Relaxed structures from a DFT study of the etch step (*O)3SiCl + HF(g) → (*O)3SiF + HCl(g) (HF replacing Cl) on α-cristobalite SiO2(101) with 4.9 single silanols per nm²

They can include metastable forms, forms that only their symmetry keeps from distorting, and reference structures, such as a clean host or a free molecule. Many lattices were held, and may come from another functional. Learned potentials proposed many of the starting structures, and made any amorphous part.

A slab (1 Cl, 1 F, 16 H, 63 O and 32 Si atoms), relaxed in r2SCAN+rVV10 with the first 40 atoms held:
113
Lattice="12.8567 0 0 -2.0524 12.6918 0 0 0 22.5" pbc="T T F"
H 7.08 2.814 6
H 3.353 5.987 6
H -0.375 9.16 6
H 8.755 12.333 6
H 1.73 0.184 6.474
H 10.859 3.357 6.474
H 7.132 6.53 6.474
H 3.405 9.703 6.474
O 5.86 1.102 7.332
O 2.133 4.275 7.332
O 11.262 7.448 7.332
O 7.535 10.621 7.332
Si 6.589 2.542 7.355
Si 2.862 5.715 7.355
Si -0.866 8.888 7.355
Si 8.264 12.061 7.355
Si 2.254 0.295 7.843
O 9.267 0.518 7.774
Si 11.383 3.467 7.843
O 5.539 3.691 7.774
Si 7.656 6.64 7.843
O 1.812 6.864 7.774
Si 3.929 9.813 7.843
O 10.941 10.037 7.774
O 0 2.816 7.898
O 9.129 5.989 7.898
O 5.402 9.162 7.898
O 1.675 12.335 7.898
Si 5.232 0.017 8.345
O 2.383 1.84 8.29
Si 1.505 3.19 8.345
O 11.512 5.013 8.29
Si 10.634 6.363 8.345
O 7.785 8.186 8.29
Si 6.907 9.536 8.345
O 4.058 11.358 8.29
O 7.806 2.577 8.414
O 4.078 5.75 8.414
O 0.351 8.923 8.414
O 9.481 12.096 8.414
Si 9.109 1.723 8.846
O 10.41 2.677 8.865
Si 5.378 4.891 8.853
O 6.679 5.848 8.865
Si 1.649 8.065 8.856
O 2.953 9.021 8.867
Si 10.776 11.237 8.852
O -0.771 12.187 8.867
O 5.264 0.623 9.844
O 1.547 3.835 9.821
O 10.667 7.02 9.816
O 6.909 10.163 9.834
O 8.929 1.156 10.346
O 5.193 4.293 10.344
O 10.537 10.671 10.344
O 1.446 7.497 10.356
O 0.18 2.097 11.222
O 9.207 5.339 11.191
Si 4.618 0.38 11.299
Si 0.9 3.547 11.265
Si 9.996 6.754 11.254
O 5.477 8.518 11.307
Si 6.285 9.917 11.299
O 1.788 11.654 11.305
O 3.605 1.587 11.638
O -0.162 4.715 11.609
O 8.975 7.947 11.613
O 5.285 11.147 11.654
Si 9.466 1.391 11.856
Si 5.692 4.506 11.872
Si 1.933 7.651 11.895
Si 11.066 10.824 11.867
O -0.317 10.174 11.984
O 10.924 0.756 12.073
O 7.169 3.893 12.1
O 3.409 7.037 12.088
O 9.581 2.952 12.241
O 5.806 6.073 12.23
Si 8.707 4.308 12.343
O 2.034 9.205 12.342
O -1.637 12.376 12.293
O 5.789 0.409 12.429
Si 12.473 1.085 12.367
O 2.066 3.6 12.387
O 11.164 6.738 12.374
Si 4.944 7.43 12.397
O 7.462 9.945 12.4
Si 1.195 10.583 12.366
Si -0.39 5.853 12.742
Si 5.107 12.316 12.747
O 8.407 0.633 12.82
Si 3.378 2.734 12.763
O 4.659 3.717 12.838
O 0.893 6.835 12.831
Si 8.765 9.062 12.779
O 10.063 10.023 12.844
O -0.181 1.805 13.816
O 8.915 5.015 13.798
O 1.324 11.322 13.816
O 5.073 8.017 13.898
H 0.709 1.74 14.191
O 3.022 2.036 14.192
H 9.816 4.97 14.153
O -0.758 5.14 14.16
H 5.961 8.19 14.237
O 8.426 8.322 14.184
H -0.42 4.247 14.304
H 8.678 7.393 14.262
H 3.453 1.197 14.389
H 1.32 10.767 14.6
Cl 4.979 11.495 14.616
H 7.342 11.677 14.787
F 8.271 11.653 14.763

A slab (1 Cl, 1 F, 16 H, 63 O and 32 Si atoms), relaxed in r2SCAN+rVV10 with the first 40 atoms held:
113
Lattice="12.8567 0 0 -2.0524 12.6918 0 0 0 22.5" pbc="T T F"
H 7.08 2.814 6
H 3.353 5.987 6
H -0.375 9.16 6
H 8.755 12.333 6
H 1.73 0.184 6.474
H 10.859 3.357 6.474
H 7.132 6.53 6.474
H 3.405 9.703 6.474
O 5.86 1.102 7.332
O 2.133 4.275 7.332
O 11.262 7.448 7.332
O 7.535 10.621 7.332
Si 6.589 2.542 7.355
Si 2.862 5.715 7.355
Si -0.866 8.888 7.355
Si 8.264 12.061 7.355
Si 2.254 0.295 7.843
O 9.267 0.518 7.774
Si 11.383 3.467 7.843
O 5.539 3.691 7.774
Si 7.656 6.64 7.843
O 1.812 6.864 7.774
Si 3.929 9.813 7.843
O 10.941 10.037 7.774
O 0 2.816 7.898
O 9.129 5.989 7.898
O 5.402 9.162 7.898
O 1.675 12.335 7.898
Si 5.232 0.017 8.345
O 2.383 1.84 8.29
Si 1.505 3.19 8.345
O 11.512 5.013 8.29
Si 10.634 6.363 8.345
O 7.785 8.186 8.29
Si 6.907 9.536 8.345
O 4.058 11.358 8.29
O 7.806 2.577 8.414
O 4.078 5.75 8.414
O 0.351 8.923 8.414
O 9.481 12.096 8.414
Si 9.11 1.723 8.848
O 10.41 2.679 8.865
Si 5.378 4.891 8.853
O 6.68 5.848 8.864
Si 1.649 8.064 8.854
O 2.952 9.021 8.867
Si 10.777 11.237 8.85
O -0.772 12.188 8.868
O 5.238 0.633 9.841
O 1.538 3.846 9.815
O 10.677 7.019 9.815
O 6.907 10.169 9.833
O 5.199 4.298 10.346
O 1.446 7.483 10.347
O 10.542 10.658 10.339
O 8.948 1.151 10.351
O 0.161 2.124 11.226
O 9.209 5.35 11.196
Si 4.6 0.408 11.306
Si 0.888 3.572 11.26
Si 10.003 6.761 11.251
O 5.481 8.523 11.3
Si 6.283 9.926 11.3
O 1.775 11.679 11.323
O -0.171 4.742 11.602
O 8.986 7.963 11.591
O 3.593 1.616 11.662
O 5.283 11.146 11.672
Si 9.471 1.393 11.867
Si 5.698 4.518 11.874
Si 1.94 7.655 11.881
Si 11.074 10.829 11.858
O -0.318 10.169 11.998
O 10.93 0.763 12.119
O 7.174 3.903 12.106
O 3.414 7.036 12.079
O 9.584 2.959 12.234
O 5.817 6.086 12.227
Si 8.712 4.314 12.345
O 2.048 9.213 12.298
O -1.625 12.387 12.256
O 5.794 0.445 12.407
Si 12.488 1.095 12.37
O 2.056 3.633 12.374
O 11.161 6.758 12.381
Si 4.946 7.438 12.391
O 7.466 9.952 12.4
Si 1.199 10.584 12.37
Si -0.388 5.876 12.742
Si 5.099 12.339 12.733
O 8.411 0.635 12.828
Si 3.366 2.775 12.78
O 4.662 3.74 12.843
O 0.897 6.854 12.829
Si 8.771 9.067 12.76
O 10.05 10.057 12.845
O -0.13 1.777 13.83
O 8.928 5.016 13.802
O 1.347 11.292 13.824
O 5.064 8.037 13.888
H 0.78 1.748 14.164
O 2.965 2.146 14.219
H 9.83 4.965 14.154
O -0.757 5.17 14.163
H 5.946 8.202 14.243
O 8.448 8.331 14.171
F 4.912 11.723 14.188
H 8.711 7.407 14.261
H -0.355 4.314 14.353
H 1.212 10.77 14.619
H 3.584 1.575 14.698
H 3.582 12.484 15.366
Cl 4.937 0.477 16.209

A slab (1 Cl, 1 F, 16 H, 63 O and 32 Si atoms), relaxed in r2SCAN+rVV10 with the first 40 atoms held:
113
Lattice="12.8567 0 0 -2.0524 12.6918 0 0 0 22.5" pbc="T T F"
H 7.08 2.814 6
H 3.353 5.987 6
H -0.375 9.16 6
H 8.755 12.333 6
H 1.73 0.184 6.474
H 10.859 3.357 6.474
H 7.132 6.53 6.474
H 3.405 9.703 6.474
O 5.86 1.102 7.332
O 2.133 4.275 7.332
O 11.262 7.448 7.332
O 7.535 10.621 7.332
Si 6.589 2.542 7.355
Si 2.862 5.715 7.355
Si -0.866 8.888 7.355
Si 8.264 12.061 7.355
Si 2.254 0.295 7.843
O 9.267 0.518 7.774
Si 11.383 3.467 7.843
O 5.539 3.691 7.774
Si 7.656 6.64 7.843
O 1.812 6.864 7.774
Si 3.929 9.813 7.843
O 10.941 10.037 7.774
O 0 2.816 7.898
O 9.129 5.989 7.898
O 5.402 9.162 7.898
O 1.675 12.335 7.898
Si 5.232 0.017 8.345
O 2.383 1.84 8.29
Si 1.505 3.19 8.345
O 11.512 5.013 8.29
Si 10.634 6.363 8.345
O 7.785 8.186 8.29
Si 6.907 9.536 8.345
O 4.058 11.358 8.29
O 7.806 2.577 8.414
O 4.078 5.75 8.414
O 0.351 8.923 8.414
O 9.481 12.096 8.414
Si 9.107 1.721 8.844
Si 1.653 8.067 8.849
O 10.409 2.676 8.868
Si 5.375 4.89 8.853
O 6.68 5.844 8.866
O 2.954 9.025 8.864
Si 10.779 11.237 8.85
O -0.775 12.194 8.867
O 5.281 0.657 9.825
O 1.503 3.839 9.824
O 10.673 6.981 9.835
O 6.912 10.171 9.832
O 8.93 1.12 10.334
O 5.158 4.293 10.338
O 1.474 7.495 10.345
O 10.573 10.661 10.345
O 1.778 11.676 11.22
Si 4.613 0.396 11.264
O 0.122 2.18 11.3
Si 0.888 3.615 11.296
O 9.188 5.373 11.288
Si 10.032 6.756 11.297
O 5.563 8.485 11.319
Si 6.312 9.915 11.307
O 3.593 1.595 11.606
O 9.04 7.989 11.618
O -0.133 4.797 11.686
O 5.281 11.114 11.677
Si 9.438 1.354 11.849
Si 5.694 4.469 11.858
Si 1.999 7.701 11.864
Si -1.744 10.845 11.861
O 7.167 3.823 12.006
O -0.273 10.213 12.025
O 10.901 0.712 12.096
O 3.46 7.052 12.06
O 9.58 2.918 12.207
O 5.836 6.028 12.243
O 2.142 9.27 12.244
O -1.603 12.417 12.235
Si 12.445 1.077 12.349
Si 8.685 4.26 12.348
Si 1.258 10.613 12.334
O 5.775 0.401 12.398
O 2.089 3.626 12.375
O 11.187 6.752 12.425
Si 4.998 7.403 12.399
O 7.505 9.982 12.393
Si 3.374 2.726 12.749
O 8.384 0.608 12.822
O 4.677 3.679 12.843
Si -0.312 5.953 12.827
O 0.939 6.972 12.827
Si 8.809 9.103 12.771
Si 5.076 12.293 12.759
O 10.09 10.092 12.857
O 8.86 4.874 13.842
O 1.394 11.311 13.803
O -0.258 1.684 13.879
O 5.117 7.991 13.9
H 0.65 1.829 14.195
O 2.972 1.999 14.152
O 8.455 8.402 14.192
H 3.342 1.123 14.316
O -0.38 5.366 14.319
H 6.001 8.149 14.255
H 2.158 11.049 14.33
H 8.909 7.583 14.419
H 9.308 4.296 14.472
H 11.553 2.565 14.581
H 11.834 4.686 14.569
Cl 4.83 11.499 14.617
F 10.936 3.195 14.992

A slab (1 Cl, 1 F, 16 H, 63 O and 32 Si atoms), relaxed in r2SCAN+rVV10 with the first 40 atoms held:
113
Lattice="12.8567 0 0 -2.0524 12.6918 0 0 0 22.5" pbc="T T F"
H 7.08 2.814 6
H 3.353 5.987 6
H -0.375 9.16 6
H 8.755 12.333 6
H 1.73 0.184 6.474
H 10.859 3.357 6.474
H 7.132 6.53 6.474
H 3.405 9.703 6.474
O 5.86 1.102 7.332
O 2.133 4.275 7.332
O 11.262 7.448 7.332
O 7.535 10.621 7.332
Si 6.589 2.542 7.355
Si 2.862 5.715 7.355
Si -0.866 8.888 7.355
Si 8.264 12.061 7.355
Si 2.254 0.295 7.843
O 9.267 0.518 7.774
Si 11.383 3.467 7.843
O 5.539 3.691 7.774
Si 7.656 6.64 7.843
O 1.812 6.864 7.774
Si 3.929 9.813 7.843
O 10.941 10.037 7.774
O 0 2.816 7.898
O 9.129 5.989 7.898
O 5.402 9.162 7.898
O 1.675 12.335 7.898
Si 5.232 0.017 8.345
O 2.383 1.84 8.29
Si 1.505 3.19 8.345
O 11.512 5.013 8.29
Si 10.634 6.363 8.345
O 7.785 8.186 8.29
Si 6.907 9.536 8.345
O 4.058 11.358 8.29
O 7.806 2.577 8.414
O 4.078 5.75 8.414
O 0.351 8.923 8.414
O 9.481 12.096 8.414
Si 9.106 1.722 8.848
Si 5.381 4.893 8.848
Si 10.777 11.236 8.849
O 10.41 2.675 8.866
O 6.68 5.852 8.864
Si 1.65 8.065 8.856
O 2.952 9.022 8.866
O -0.772 12.188 8.869
O 5.236 0.638 9.836
O 1.547 3.815 9.831
O 10.678 7.022 9.815
O 6.911 10.178 9.828
O 8.908 1.154 10.347
O 5.215 4.29 10.336
O 10.548 10.644 10.334
O 1.459 7.502 10.36
O 9.241 5.341 11.206
Si 4.606 0.424 11.302
O 0.121 2.164 11.291
Si 0.908 3.576 11.291
Si 10.015 6.763 11.257
O 5.454 8.563 11.297
Si 6.277 9.952 11.292
O 1.785 11.69 11.343
O -0.119 4.782 11.608
O 8.985 7.955 11.6
O 5.291 11.187 11.65
O 3.598 1.633 11.65
Si 9.457 1.375 11.855
Si 5.726 4.548 11.852
Si 1.956 7.681 11.895
Si 11.059 10.832 11.857
O 10.911 0.714 12.04
O -0.324 10.188 12.021
O 7.192 3.919 12.105
O 3.425 7.055 12.102
O 9.595 2.939 12.23
O 5.85 6.122 12.168
O -1.633 12.39 12.237
Si 8.737 4.303 12.35
O 2.069 9.247 12.301
O 5.799 0.468 12.397
Si 12.45 1.081 12.38
O 2.078 3.62 12.41
O 11.177 6.773 12.384
Si 4.963 7.457 12.383
O 7.457 9.956 12.393
Si 1.188 10.593 12.374
O 8.407 0.637 12.846
Si 3.42 2.786 12.776
O 4.672 3.808 12.826
Si -0.365 5.904 12.751
O 0.908 6.899 12.849
Si 8.759 9.069 12.758
O 10.039 10.057 12.841
Si 5.089 12.344 12.755
O 8.957 4.991 13.812
O -0.196 1.704 13.86
O 5.116 8.015 13.892
O 1.2 11.225 13.894
O 3.273 2.014 14.192
H 9.862 4.949 14.158
O -0.729 5.178 14.164
H 6.006 8.201 14.218
O 8.413 8.344 14.17
H -0.334 4.315 14.335
H 8.729 7.442 14.298
H 2.063 11.388 14.297
H 0.341 1.143 14.449
Cl 4.781 11.504 14.586
H 0.01 12.097 14.668
H 3.279 2.515 15.01
F -0.686 12.514 15.169

A slab (1 Cl, 1 F, 16 H, 63 O and 32 Si atoms), relaxed in r2SCAN+rVV10 with the first 40 atoms held:
113
Lattice="12.8567 0 0 -2.0524 12.6918 0 0 0 22.5" pbc="T T F"
H 7.08 2.814 6
H 3.353 5.987 6
H -0.375 9.16 6
H 8.755 12.333 6
H 1.73 0.184 6.474
H 10.859 3.357 6.474
H 7.132 6.53 6.474
H 3.405 9.703 6.474
O 5.86 1.102 7.332
O 2.133 4.275 7.332
O 11.262 7.448 7.332
O 7.535 10.621 7.332
Si 6.589 2.542 7.355
Si 2.862 5.715 7.355
Si -0.866 8.888 7.355
Si 8.264 12.061 7.355
Si 2.254 0.295 7.843
O 9.267 0.518 7.774
Si 11.383 3.467 7.843
O 5.539 3.691 7.774
Si 7.656 6.64 7.843
O 1.812 6.864 7.774
Si 3.929 9.813 7.843
O 10.941 10.037 7.774
O 0 2.816 7.898
O 9.129 5.989 7.898
O 5.402 9.162 7.898
O 1.675 12.335 7.898
Si 5.232 0.017 8.345
O 2.383 1.84 8.29
Si 1.505 3.19 8.345
O 11.512 5.013 8.29
Si 10.634 6.363 8.345
O 7.785 8.186 8.29
Si 6.907 9.536 8.345
O 4.058 11.358 8.29
O 7.806 2.577 8.414
O 4.078 5.75 8.414
O 0.351 8.923 8.414
O 9.481 12.096 8.414
Si 1.651 8.066 8.848
Si 10.78 11.237 8.845
Si 9.109 1.722 8.852
O 10.41 2.677 8.865
Si 5.372 4.891 8.851
O 6.68 5.842 8.867
O 2.954 9.022 8.865
O -0.775 12.194 8.868
O 5.286 0.653 9.826
O 1.506 3.844 9.822
O 10.679 6.99 9.83
O 6.919 10.147 9.845
O 5.121 4.307 10.335
O 1.454 7.488 10.339
O 10.576 10.634 10.329
O 8.957 1.15 10.357
O 1.813 11.641 11.215
Si 4.631 0.371 11.268
O 0.136 2.168 11.283
Si 0.894 3.605 11.293
O 9.218 5.34 11.254
Si 10.042 6.734 11.288
O 5.555 8.448 11.322
Si 6.316 9.873 11.316
O 3.597 1.555 11.62
O 9.029 7.953 11.623
O -0.129 4.778 11.697
O 5.299 11.079 11.695
Si 5.684 4.448 11.846
Si -1.721 10.83 11.833
Si 9.454 1.375 11.884
O 7.159 3.803 11.924
Si 1.988 7.667 11.857
O 3.446 6.994 12.017
O -0.253 10.192 12.002
O 10.922 0.744 12.14
O 2.157 9.232 12.245
O -1.589 12.4 12.188
O 9.557 2.931 12.285
Si 8.654 4.27 12.339
O 5.832 6.001 12.281
Si 1.279 10.581 12.324
O 5.796 0.377 12.398
Si 12.481 1.071 12.352
O 2.103 3.607 12.365
O 11.19 6.743 12.419
Si 4.968 7.368 12.391
O 7.495 9.896 12.425
Si 3.378 2.7 12.747
O 8.405 0.58 12.826
O 4.689 3.642 12.84
Si -0.321 5.929 12.842
O 0.935 6.949 12.831
Si 8.845 9.078 12.769
O 10.116 10.076 12.838
Si 5.098 12.272 12.764
O 8.745 4.883 13.834
O 1.404 11.275 13.796
O -0.128 1.641 13.874
O 5.014 7.968 13.893
H 8.367 5.754 13.995
H 0.798 1.77 14.146
O 2.963 1.983 14.154
O 8.588 8.37 14.215
H 3.356 1.123 14.343
O -0.413 5.359 14.332
H 5.856 8.242 14.27
H 2.172 11.021 14.321
H 11.816 4.659 14.592
Cl 4.843 11.48 14.626
H 11.705 2.539 14.671
H 9.34 8.265 14.805
F 11.095 3.161 15.073

A slab (1 Cl, 1 F, 16 H, 63 O and 32 Si atoms), relaxed in r2SCAN+rVV10 with the first 40 atoms held:
113
Lattice="12.8567 0 0 -2.0524 12.6918 0 0 0 22.5" pbc="T T F"
H 7.08 2.814 6
H 3.353 5.987 6
H -0.375 9.16 6
H 8.755 12.333 6
H 1.73 0.184 6.474
H 10.859 3.357 6.474
H 7.132 6.53 6.474
H 3.405 9.703 6.474
O 5.86 1.102 7.332
O 2.133 4.275 7.332
O 11.262 7.448 7.332
O 7.535 10.621 7.332
Si 6.589 2.542 7.355
Si 2.862 5.715 7.355
Si -0.866 8.888 7.355
Si 8.264 12.061 7.355
Si 2.254 0.295 7.843
O 9.267 0.518 7.774
Si 11.383 3.467 7.843
O 5.539 3.691 7.774
Si 7.656 6.64 7.843
O 1.812 6.864 7.774
Si 3.929 9.813 7.843
O 10.941 10.037 7.774
O 0 2.816 7.898
O 9.129 5.989 7.898
O 5.402 9.162 7.898
O 1.675 12.335 7.898
Si 5.232 0.017 8.345
O 2.383 1.84 8.29
Si 1.505 3.19 8.345
O 11.512 5.013 8.29
Si 10.634 6.363 8.345
O 7.785 8.186 8.29
Si 6.907 9.536 8.345
O 4.058 11.358 8.29
O 7.806 2.577 8.414
O 4.078 5.75 8.414
O 0.351 8.923 8.414
O 9.481 12.096 8.414
Si 9.109 1.723 8.845
O 10.41 2.678 8.865
Si 5.378 4.891 8.853
O 6.679 5.849 8.865
Si 1.649 8.065 8.856
O 2.953 9.021 8.867
Si 10.777 11.237 8.852
O -0.771 12.188 8.867
O 5.261 0.624 9.843
O 1.544 3.836 9.821
O 10.667 7.021 9.816
O 6.905 10.167 9.832
O 8.932 1.154 10.346
O 5.196 4.289 10.341
O 10.54 10.67 10.345
O 1.451 7.497 10.356
O 0.164 2.111 11.226
O 9.195 5.355 11.195
Si 4.61 0.39 11.297
Si 0.892 3.558 11.265
Si 9.991 6.766 11.253
O 5.464 8.531 11.308
Si 6.276 9.928 11.297
O 1.775 11.667 11.307
O 3.601 1.603 11.63
O -0.164 4.732 11.603
O 8.976 7.965 11.606
O 5.281 11.162 11.652
Si 9.462 1.399 11.856
Si 5.691 4.512 11.869
Si 1.933 7.659 11.896
Si 11.064 10.831 11.869
O -0.321 10.179 11.997
O 10.918 0.761 12.088
O 7.166 3.898 12.108
O 3.408 7.045 12.102
O 9.581 2.963 12.226
O 5.807 6.081 12.213
Si 8.705 4.316 12.343
O 2.035 9.215 12.333
O -1.638 12.386 12.285
O 5.779 0.419 12.428
Si 12.468 1.092 12.371
O 2.057 3.609 12.388
O 11.156 6.747 12.376
Si 4.945 7.437 12.397
O 7.454 9.956 12.398
Si 1.193 10.591 12.369
Si -0.394 5.866 12.74
Si 5.099 12.331 12.746
O 8.396 0.651 12.82
Si 3.373 2.747 12.76
O 4.653 3.73 12.836
O 0.887 6.85 12.832
Si 8.758 9.075 12.776
O 10.054 10.037 12.846
O -0.177 1.806 13.821
O 8.92 5.012 13.802
O 1.33 11.324 13.819
O 5.093 8.015 13.899
H 0.714 1.742 14.192
O 3.019 2.047 14.187
H 9.823 4.968 14.152
O -0.76 5.148 14.157
H 5.986 8.173 14.232
O 8.408 8.326 14.175
H -0.411 4.261 14.305
H 8.687 7.406 14.264
H 3.468 1.22 14.398
H 1.332 10.767 14.602
Cl 4.966 11.51 14.616
F 8.238 11.54 14.809
H 7.309 11.572 14.772
